Relaxed structures from a DFT study of interstitial Mo at the 90° Shockley partial in Si (Fd-3m)

They can include metastable forms and reference structures, such as a clean host or a free molecule. Learned potentials proposed many of the starting structures, and made any amorphous part.

The defect in the dipole's cell (MoSi576), relaxed in r2SCAN:
577
Lattice="18.8602 -18.9094 0.0129 21.0645 18.9094 -0.0214 0 0 15.3992" pbc="T T T"
Si 19.637 -16.15 0.017
Si 21.826 -15.348 0.018
Si 15.068 -12.998 0.01
Si 21.736 -12.991 0.013
Si 17.289 -12.203 0.014
Si 23.921 -12.162 0.012
Si 10.547 -9.868 0.012
Si 17.262 -9.839 0.011
Si 23.898 -9.821 0.009
Si 19.488 -9.053 0.011
Si 19.522 -6.694 0.011
Si 26.129 -6.704 0.002
Si 8.259 -5.884 0.008
Si 15.072 -5.898 0.005
Si 21.75 -5.905 0.008
Si 28.341 -5.949 0.025
Si 28.396 -3.612 0.031
Si 15.172 -3.531 0.005
Si 21.855 -3.548 0.007
Si 3.677 -2.756 0.019
Si 17.448 -2.757 0.005
Si 24.094 -2.77 -0.002
Si 17.747 -0.408 0.015
Si 1.078 0.397 0.028
Si 19.988 0.398 -0.003
Mo 29.161 1.024 -0.009
Si 20.263 2.749 0.006
Si 26.961 2.737 -0.004
Si 34.017 2.698 0.005
Si 7.338 2.79 0.002
Si 13.743 2.894 0.018
Si 22.512 3.546 0.006
Si 29.334 3.465 0.045
Si 36.223 3.548 -0.005
Si 15.953 3.603 0.008
Si 29.352 5.848 0.02
Si 16.015 5.937 0.01
Si 22.615 5.905 0.004
Si 31.611 6.637 -0.004
Si 18.224 6.711 0.004
Si 24.859 6.68 0.008
Si 24.89 9.047 0.003
Si 11.641 9.063 -0.007
Si 18.246 9.057 0.005
Si 13.848 9.822 0.025
Si 27.126 9.828 0.01
Si 20.454 9.85 -0.002
Si 20.42 12.206 -0.004
Si 27.102 12.205 -0.001
Si 16.017 12.944 -0.008
Si 22.628 12.997 -0.006
Si 22.534 15.355 -0.008
Si 18.097 16.132 -0.008
Si 3.344 -0.397 0.08
Si 7.628 0.428 0.072
Si 13.826 12.155 0.056
Si 30.605 -2.914 0.162
Si 13.351 0.611 0.264
Si 31.078 -0.7 0.728
Si 11.136 0.615 1.256
Si 33.304 -0.578 1.673
Si 11.722 -3.425 1.806
Si 10.577 2.866 1.761
Si 16.319 -16.146 1.937
Si 18.52 -15.346 1.942
Si 18.42 -12.989 1.937
Si 25.023 -12.959 1.923
Si 13.902 -12.25 1.935
Si 20.627 -12.199 1.936
Si 13.897 -9.859 1.928
Si 20.596 -9.843 1.933
Si 27.187 -9.819 1.909
Si 16.136 -9.06 1.938
Si 29.405 -9.096 1.931
Si 9.431 -9.043 1.94
Si 22.804 -9.045 1.935
Si 29.403 -6.776 1.94
Si 16.171 -6.684 1.941
Si 22.834 -6.695 1.933
Si 9.436 -6.637 1.928
Si 18.419 -5.906 1.937
Si 25.049 -5.917 1.927
Si 11.688 -5.825 1.868
Si 25.14 -3.568 1.928
Si 4.832 -3.533 1.947
Si 18.527 -3.542 1.941
Si 33.738 -2.873 1.932
Si 20.78 -2.751 1.931
Si 27.356 -2.81 1.941
Si 14.061 -2.702 1.909
Si 27.616 -0.469 1.902
Si 21.06 -0.399 1.915
Si 23.336 0.398 1.872
Si 37.705 0.403 1.911
Si 23.613 2.75 1.927
Si 4.073 2.761 1.933
Si 16.968 2.753 1.936
Si 32.766 3.395 1.916
Si 19.194 3.546 1.933
Si 25.895 3.51 1.948
Si 6.224 3.608 1.905
Si 12.711 3.729 1.923
Si 32.731 5.804 1.917
Si 19.296 5.901 1.929
Si 25.976 5.88 1.933
Si 12.733 6.036 1.932
Si 14.949 6.735 1.935
Si 21.519 6.699 1.928
Si 8.341 6.767 1.863
Si 28.265 9.032 1.934
Si 14.953 9.062 1.945
Si 21.553 9.059 1.926
Si 17.151 9.848 1.93
Si 23.778 9.849 1.925
Si 17.115 12.191 1.928
Si 23.753 12.213 1.922
Si 19.307 12.989 1.922
Si 25.978 13.01 1.924
Si 19.208 15.34 1.915
Si 21.393 16.145 1.915
Si 21.077 18.503 1.924
Si 31.6 -6.023 2.027
Si 7.057 -2.706 1.956
Si 14.533 -0.374 2.01
Si 4.475 0.414 2
Si 16.752 0.399 1.961
Si 30.472 2.596 1.995
Si 28.239 6.63 1.964
Si 31.58 -3.702 2.104
Si 6.789 -0.339 2.107
Si 29.855 0.267 2.388
Si 11.236 -0.342 3.465
Si 34.259 0.342 3.681
Si 9.466 3.682 3.696
Si 26.089 -9.07 3.842
Si 12.777 -9.033 3.844
Si 12.794 -6.632 3.824
Si 10.661 -2.649 3.754
Si 24.327 -0.406 3.821
Si 36.568 -0.414 3.783
Si 1.097 0.405 3.847
Si 26.555 0.369 3.799
Si 33.995 2.705 3.828
Si 13.685 2.782 3.829
Si 22.514 3.544 3.85
Si 36.215 3.533 3.836
Si 22.623 5.908 3.849
Si 9.448 6.007 3.766
Si 31.61 6.63 3.847
Si 24.906 9.068 3.848
Si 20.412 12.195 3.847
Si 27.145 12.255 3.844
Si 22.618 12.988 3.845
Si 22.517 15.344 3.839
Si 18.107 16.148 3.838
Si 19.643 -16.146 3.868
Si 21.829 -15.342 3.87
Si 15.066 -13.01 3.857
Si 21.732 -12.992 3.862
Si 17.289 -12.213 3.861
Si 23.924 -12.195 3.858
Si 10.548 -9.874 3.859
Si 23.889 -9.852 3.857
Si 17.264 -9.848 3.859
Si 19.489 -9.06 3.859
Si 19.525 -6.7 3.858
Si 26.093 -6.743 3.853
Si 28.306 -6.035 3.858
Si 15.057 -5.87 3.864
Si 21.749 -5.904 3.857
Si 8.322 -5.803 3.862
Si 28.321 -3.725 3.869
Si 34.813 -3.603 3.876
Si 15.132 -3.493 3.87
Si 21.857 -3.548 3.854
Si 8.311 -3.387 3.854
Si 3.653 -2.765 3.862
Si 24.085 -2.76 3.85
Si 17.428 -2.744 3.867
Si 3.33 -0.404 3.87
Si 17.73 -0.395 3.921
Si 13.435 0.424 3.904
Si 20.002 0.397 3.873
Si 20.267 2.749 3.858
Si 26.999 2.696 3.876
Si 7.292 2.892 3.857
Si 29.343 3.381 3.926
Si 15.903 3.549 3.857
Si 29.365 5.794 3.892
Si 15.993 5.9 3.858
Si 18.206 6.687 3.853
Si 24.866 6.695 3.851
Si 11.641 6.771 3.854
Si 18.236 9.038 3.85
Si 11.637 9.09 3.862
Si 13.858 9.806 3.879
Si 20.443 9.839 3.851
Si 27.148 9.863 3.851
Si 13.846 12.126 3.911
Si 16.018 12.961 3.861
Si 30.453 -2.862 4.02
Si 7.7 0.602 4.124
Si 29.871 -0.625 4.606
Si 9.905 0.606 5.124
Si 27.681 -0.615 5.588
Si 10.443 2.85 5.629
Si 11.713 -3.434 5.739
Si 33.428 -0.43 5.709
Si 37.693 0.396 5.708
Si 8.354 6.747 5.716
Si 21.098 18.511 5.745
Si 16.3 -16.154 5.788
Si 18.507 -15.357 5.794
Si 18.412 -12.998 5.79
Si 25.02 -12.945 5.797
Si 13.94 -12.206 5.781
Si 20.62 -12.208 5.789
Si 20.587 -9.853 5.787
Si 13.916 -9.83 5.769
Si 27.193 -9.829 5.762
Si 22.794 -9.061 5.782
Si 29.398 -9.065 5.796
Si 9.43 -9.048 5.785
Si 16.152 -9.047 5.781
Si 16.184 -6.68 5.778
Si 22.817 -6.715 5.785
Si 29.395 -6.742 5.805
Si 9.435 -6.646 5.783
Si 31.602 -6.008 5.836
Si 18.429 -5.905 5.782
Si 25.026 -5.946 5.779
Si 11.683 -5.832 5.763
Si 25.085 -3.612 5.786
Si 4.816 -3.548 5.779
Si 18.539 -3.547 5.781
Si 27.291 -2.901 5.781
Si 20.79 -2.751 5.781
Si 33.701 -2.795 5.782
Si 7.026 -2.708 5.77
Si 14.023 -2.696 5.819
Si 21.076 -0.401 5.788
Si 4.311 0.407 5.824
Si 16.601 0.404 5.85
Si 23.315 0.404 5.766
Si 16.954 2.747 5.786
Si 4.074 2.772 5.784
Si 23.603 2.754 5.776
Si 19.186 3.539 5.78
Si 25.879 3.526 5.777
Si 32.858 3.509 5.78
Si 6.232 3.629 5.802
Si 12.656 3.583 5.756
Si 12.701 5.928 5.765
Si 19.292 5.898 5.778
Si 25.973 5.893 5.775
Si 32.784 5.882 5.771
Si 14.916 6.685 5.784
Si 21.519 6.691 5.775
Si 28.233 6.653 5.788
Si 14.94 9.022 5.796
Si 28.26 9.043 5.775
Si 21.552 9.052 5.774
Si 17.143 9.816 5.775
Si 23.776 9.841 5.773
Si 17.121 12.159 5.77
Si 23.747 12.205 5.769
Si 19.305 12.989 5.77
Si 25.969 12.997 5.767
Si 19.216 15.346 5.764
Si 21.403 16.148 5.766
Si 31.576 -3.685 5.881
Si 6.522 -0.374 5.885
Si 14.275 -0.335 5.949
Si 30.636 2.675 5.864
Si 31.256 0.377 6.162
Si 9.813 -0.374 7.31
Si 10.409 -2.682 7.596
Si 24.442 -0.406 7.649
Si 26.746 0.341 7.58
Si 34.51 0.368 7.614
Si 9.463 3.675 7.588
Si 9.439 5.998 7.643
Si 19.635 -16.15 7.722
Si 21.824 -15.349 7.721
Si 15.069 -12.997 7.713
Si 21.735 -12.991 7.715
Si 17.291 -12.202 7.716
Si 23.92 -12.162 7.714
Si 10.549 -9.864 7.712
Si 17.262 -9.837 7.713
Si 23.898 -9.82 7.71
Si 12.786 -9.052 7.696
Si 19.488 -9.052 7.712
Si 26.105 -9.038 7.688
Si 12.817 -6.666 7.674
Si 19.522 -6.691 7.713
Si 26.128 -6.699 7.704
Si 8.259 -5.884 7.707
Si 15.074 -5.896 7.706
Si 21.75 -5.901 7.711
Si 28.34 -5.932 7.728
Si 28.384 -3.588 7.739
Si 34.812 -3.635 7.678
Si 8.185 -3.51 7.697
Si 15.176 -3.529 7.706
Si 21.857 -3.542 7.714
Si 3.676 -2.756 7.72
Si 17.453 -2.756 7.708
Si 24.089 -2.751 7.709
Si 17.757 -0.407 7.718
Si 36.719 -0.41 7.666
Si 1.069 0.396 7.736
Si 20.002 0.396 7.704
Si 20.263 2.748 7.706
Si 27.018 2.7 7.669
Si 34.011 2.705 7.711
Si 7.338 2.791 7.702
Si 13.743 2.893 7.717
Si 29.327 3.441 7.717
Si 22.512 3.543 7.702
Si 36.221 3.548 7.703
Si 15.953 3.601 7.708
Si 29.358 5.835 7.706
Si 16.015 5.936 7.71
Si 22.617 5.903 7.701
Si 31.608 6.645 7.693
Si 11.643 6.742 7.685
Si 18.224 6.711 7.704
Si 24.86 6.681 7.701
Si 24.891 9.048 7.699
Si 11.639 9.066 7.695
Si 18.246 9.058 7.705
Si 13.852 9.81 7.717
Si 27.127 9.83 7.701
Si 20.453 9.852 7.698
Si 13.833 12.138 7.741
Si 20.419 12.207 7.697
Si 27.102 12.205 7.694
Si 16.021 12.939 7.686
Si 22.627 12.999 7.696
Si 22.532 15.357 7.694
Si 18.105 16.135 7.686
Si 30.601 -2.869 7.839
Si 3.339 -0.397 7.784
Si 7.627 0.428 7.772
Si 13.352 0.61 7.963
Si 31.159 -0.626 8.305
Si 11.137 0.614 8.954
Si 33.329 -0.613 9.373
Si 11.722 -3.424 9.505
Si 10.578 2.865 9.46
Si 16.31 -16.149 9.646
Si 18.514 -15.347 9.647
Si 18.418 -12.99 9.64
Si 25.023 -12.959 9.624
Si 13.895 -12.255 9.636
Si 20.627 -12.198 9.638
Si 13.893 -9.862 9.629
Si 20.598 -9.841 9.635
Si 27.185 -9.819 9.61
Si 16.134 -9.062 9.639
Si 29.4 -9.088 9.633
Si 9.43 -9.041 9.639
Si 22.806 -9.04 9.637
Si 29.396 -6.766 9.644
Si 16.171 -6.685 9.642
Si 22.839 -6.689 9.635
Si 9.436 -6.636 9.628
Si 18.42 -5.906 9.641
Si 25.054 -5.904 9.63
Si 11.688 -5.824 9.568
Si 25.15 -3.55 9.635
Si 4.832 -3.535 9.647
Si 18.529 -3.542 9.646
Si 33.757 -2.902 9.622
Si 14.061 -2.701 9.608
Si 20.784 -2.749 9.64
Si 21.073 -0.398 9.63
Si 27.602 -0.413 9.618
Si 23.353 0.393 9.593
Si 37.682 0.399 9.63
Si 23.619 2.745 9.618
Si 4.074 2.761 9.634
Si 16.968 2.754 9.637
Si 32.728 3.388 9.626
Si 19.194 3.546 9.632
Si 25.904 3.503 9.609
Si 6.225 3.608 9.606
Si 12.711 3.728 9.622
Si 32.719 5.802 9.616
Si 19.296 5.902 9.629
Si 25.983 5.878 9.618
Si 12.734 6.036 9.631
Si 28.241 6.646 9.639
Si 14.949 6.735 9.634
Si 21.52 6.699 9.625
Si 8.34 6.768 9.564
Si 28.262 9.039 9.626
Si 14.954 9.061 9.643
Si 21.554 9.059 9.625
Si 17.151 9.848 9.63
Si 23.779 9.847 9.623
Si 17.114 12.192 9.629
Si 23.753 12.212 9.622
Si 19.306 12.991 9.623
Si 25.978 13.007 9.622
Si 19.205 15.341 9.616
Si 21.39 16.145 9.618
Si 21.062 18.502 9.635
Si 31.603 -6.047 9.701
Si 31.601 -3.735 9.744
Si 27.365 -2.773 9.667
Si 7.056 -2.706 9.655
Si 14.535 -0.374 9.71
Si 4.474 0.414 9.702
Si 16.754 0.399 9.662
Si 30.378 2.665 9.698
Si 6.788 -0.34 9.807
Si 29.814 0.358 9.888
Si 11.236 -0.342 11.163
Si 34.191 0.319 11.42
Si 9.467 3.681 11.395
Si 26.092 -9.063 11.542
Si 12.775 -9.033 11.545
Si 12.793 -6.632 11.524
Si 10.661 -2.649 11.453
Si 36.527 -0.421 11.505
Si 1.095 0.404 11.549
Si 33.957 2.689 11.537
Si 13.686 2.782 11.528
Si 22.519 3.544 11.543
Si 36.189 3.523 11.539
Si 22.625 5.908 11.546
Si 9.449 6.006 11.464
Si 31.603 6.632 11.548
Si 24.871 6.688 11.543
Si 24.908 9.063 11.544
Si 27.148 9.861 11.549
Si 20.41 12.195 11.547
Si 27.145 12.254 11.544
Si 22.618 12.986 11.545
Si 22.515 15.342 11.541
Si 18.101 16.146 11.542
Si 19.645 -16.146 11.568
Si 21.831 -15.341 11.57
Si 15.055 -13.019 11.557
Si 21.734 -12.99 11.562
Si 17.281 -12.217 11.562
Si 23.926 -12.191 11.559
Si 10.547 -9.872 11.56
Si 17.261 -9.851 11.559
Si 23.893 -9.846 11.557
Si 19.488 -9.06 11.56
Si 19.529 -6.699 11.559
Si 26.1 -6.734 11.554
Si 28.306 -6.007 11.567
Si 15.056 -5.871 11.564
Si 21.756 -5.898 11.56
Si 8.322 -5.803 11.562
Si 28.336 -3.689 11.588
Si 34.81 -3.609 11.585
Si 15.131 -3.494 11.57
Si 21.872 -3.543 11.56
Si 8.31 -3.388 11.553
Si 3.652 -2.767 11.563
Si 17.425 -2.744 11.568
Si 24.104 -2.746 11.563
Si 3.329 -0.407 11.571
Si 17.728 -0.395 11.624
Si 24.371 -0.395 11.55
Si 13.434 0.425 11.602
Si 20 0.397 11.576
Si 26.612 0.383 11.586
Si 20.271 2.749 11.555
Si 26.978 2.719 11.562
Si 7.294 2.891 11.557
Si 29.288 3.458 11.629
Si 15.903 3.552 11.557
Si 29.347 5.843 11.586
Si 15.993 5.903 11.559
Si 18.207 6.689 11.553
Si 11.641 6.771 11.552
Si 18.235 9.039 11.551
Si 11.637 9.09 11.559
Si 13.857 9.808 11.577
Si 20.443 9.839 11.55
Si 13.843 12.128 11.605
Si 16.016 12.957 11.564
Si 30.512 -2.925 11.662
Si 7.703 0.601 11.823
Si 30.044 -0.658 11.992
Si 9.907 0.606 12.824
Si 28.005 -0.467 13.311
Si 10.444 2.85 13.328
Si 11.712 -3.435 13.439
Si 37.682 0.392 13.409
Si 8.355 6.746 13.414
Si 21.092 18.509 13.444
Si 16.297 -16.156 13.482
Si 18.506 -15.355 13.49
Si 18.413 -12.995 13.488
Si 25.021 -12.945 13.496
Si 13.918 -12.231 13.48
Si 20.624 -12.202 13.488
Si 13.904 -9.847 13.468
Si 20.596 -9.843 13.486
Si 27.194 -9.831 13.46
Si 16.142 -9.058 13.481
Si 29.399 -9.068 13.493
Si 9.428 -9.048 13.485
Si 22.806 -9.044 13.481
Si 16.179 -6.688 13.477
Si 22.842 -6.691 13.484
Si 29.396 -6.746 13.5
Si 9.434 -6.646 13.483
Si 31.602 -6.011 13.537
Si 18.425 -5.91 13.481
Si 25.059 -5.904 13.479
Si 11.682 -5.832 13.462
Si 4.816 -3.551 13.479
Si 18.536 -3.55 13.479
Si 25.167 -3.555 13.483
Si 20.787 -2.753 13.479
Si 27.379 -2.76 13.508
Si 33.697 -2.789 13.492
Si 7.026 -2.709 13.47
Si 14.021 -2.696 13.518
Si 21.072 -0.403 13.491
Si 33.327 -0.433 13.48
Si 4.316 0.407 13.521
Si 16.594 0.406 13.547
Si 23.311 0.409 13.46
Si 30.532 2.647 13.508
Si 16.956 2.748 13.485
Si 4.077 2.772 13.482
Si 23.599 2.759 13.476
Si 32.8 3.448 13.497
Si 19.19 3.54 13.477
Si 25.868 3.529 13.468
Si 6.234 3.629 13.5
Si 12.658 3.583 13.455
Si 32.754 5.84 13.47
Si 12.702 5.928 13.463
Si 19.294 5.899 13.477
Si 25.965 5.894 13.479
Si 14.915 6.692 13.485
Si 21.521 6.691 13.473
Si 28.22 6.664 13.492
Si 14.936 9.031 13.499
Si 21.553 9.051 13.473
Si 28.256 9.051 13.482
Si 17.142 9.817 13.477
Si 23.778 9.836 13.471
Si 17.117 12.16 13.475
Si 23.748 12.201 13.467
Si 19.302 12.988 13.471
Si 25.97 12.994 13.467
Si 19.209 15.344 13.467
Si 21.398 16.146 13.467
Si 31.582 -3.691 13.581
Si 6.525 -0.374 13.583
Si 14.27 -0.335 13.648
Si 31.053 0.326 13.818
Si 9.814 -0.374 15.01
Si 10.409 -2.682 15.296
Si 24.433 -0.429 15.331
Si 26.703 0.401 15.34
Si 34.497 0.368 15.319
Si 9.463 3.675 15.288
Si 9.44 5.998 15.342
Si 12.783 -9.056 15.395
Si 26.105 -9.042 15.386
Si 12.815 -6.669 15.373
Si 34.798 -3.629 15.391
Si 8.185 -3.51 15.397
Si 36.708 -0.415 15.366
Si 11.644 6.741 15.383
